Relaxed crystal structures

RbTlH2S2 (I4/m), relaxed in HSE06:
{"group": "I4/m", "cell": {"a": 7.892, "c": 9.288}, "sites": [["Rb", "4d", 0, 0.5, 0.25], ["Tl", "4e", 0, 0, 0.1952], ["H", "8h", 0.2471, 0.366, 0], ["S", "8h", 0.1955, 0.7413, 0]]}

RbHS (P21/m), relaxed in HSE06:
{"group": "P2_1/m", "cell": {"a": 6.958, "b": 5.161, "c": 4.642, "beta": 101.33}, "sites": [["Rb", "2e", 0.7631, 0.25, 0.2304], ["S", "2e", 0.2587, 0.25, 0.2619], ["H", "2e", 0.3939, 0.25, 0.5121]]}

RbH (Fm-3m), relaxed in HSE06:
{"group": "Fm-3m", "cell": {"a": 6.022}, "sites": [["Rb", "4a", 0, 0, 0], ["H", "4b", 0.5, 0.5, 0.5]]}

RbH (Pm-3m), relaxed in HSE06:
{"group": "Pm-3m", "cell": {"a": 3.593}, "sites": [["Rb", "1a", 0, 0, 0], ["H", "1b", 0.5, 0.5, 0.5]]}

TlHS (P21/m), relaxed in HSE06:
{"group": "P2_1/m", "cell": {"a": 6.489, "b": 5.263, "c": 4.383, "beta": 109.26}, "sites": [["Tl", "2e", 0.7934, 0.25, 0.2359], ["S", "2e", 0.2866, 0.25, 0.1471], ["H", "2e", 0.3795, 0.25, 0.4706]]}

TlHS (I4/m), relaxed in HSE06:
{"group": "I4/m", "cell": {"a": 7.74, "c": 9.08}, "sites": [["Tl", "4d", 0, 0.5, 0.25], ["Tl", "4e", 0, 0, 0.2042], ["H", "8h", 0.2573, 0.3647, 0], ["S", "8h", 0.1904, 0.7319, 0]]}

RbTlH2S2 (I4/m), relaxed in HSE06:
{"group": "I4/m", "cell": {"a": 7.877, "c": 8.737}, "sites": [["Tl", "4d", 0, 0.5, 0.25], ["Rb", "4e", 0, 0, 0.231], ["H", "8h", 0.265, 0.3962, 0], ["S", "8h", 0.2245, 0.7261, 0]]}

RbH (Cmcm), relaxed in HSE06:
{"group": "Cmcm", "cell": {"a": 3.864, "b": 11.698, "c": 4.552}, "sites": [["Rb", "4c", 0, 0.1234, 0.25], ["H", "4c", 0, 0.3757, 0.25]]}

RbH (P63/mmc), relaxed in HSE06:
{"group": "P6_3/mmc", "cell": {"a": 4.147, "c": 7.218}, "sites": [["H", "2a", 0, 0, 0], ["Rb", "2c", "1/3", "2/3", 0.25]]}

RbTlH2S2 (Pm), relaxed in HSE06:
{"group": "Pm", "cell": {"a": 6.856, "b": 5.15, "c": 4.484, "beta": 101.25}, "sites": [["Tl", "1a", 0.745, 0, 0.2], ["Rb", "1b", 0.2212, 0.5, 0.7443], ["S", "1a", 0.296, 0, 0.2475], ["S", "1b", 0.7357, 0.5, 0.7928], ["H", "1a", 0.4046, 0, 0.5314], ["H", "1b", 0.6158, 0.5, 0.517]]}

Rb2TlH3S3 (Cm), relaxed in HSE06:
{"group": "Cm", "cell": {"a": 20.14, "b": 5.111, "c": 4.63, "beta": 91.11}, "sites": [["Tl", "2a", 0.2483, 0, 0.9517], ["S", "2a", 0.2444, 0.5, 0.5495], ["H", "2a", 0.1976, 0.5, 0.3387], ["Rb", "2a", 0.0741, 0.5, 0.7179], ["S", "2a", 0.072, 0, 0.205], ["H", "2a", 0.1254, 0, 0.3834], ["Rb", "2a", 0.404, 0.5, 0.356], ["S", "2a", 0.403, 0, 0.8392], ["H", "2a", 0.4441, 0, 0.0712]]}
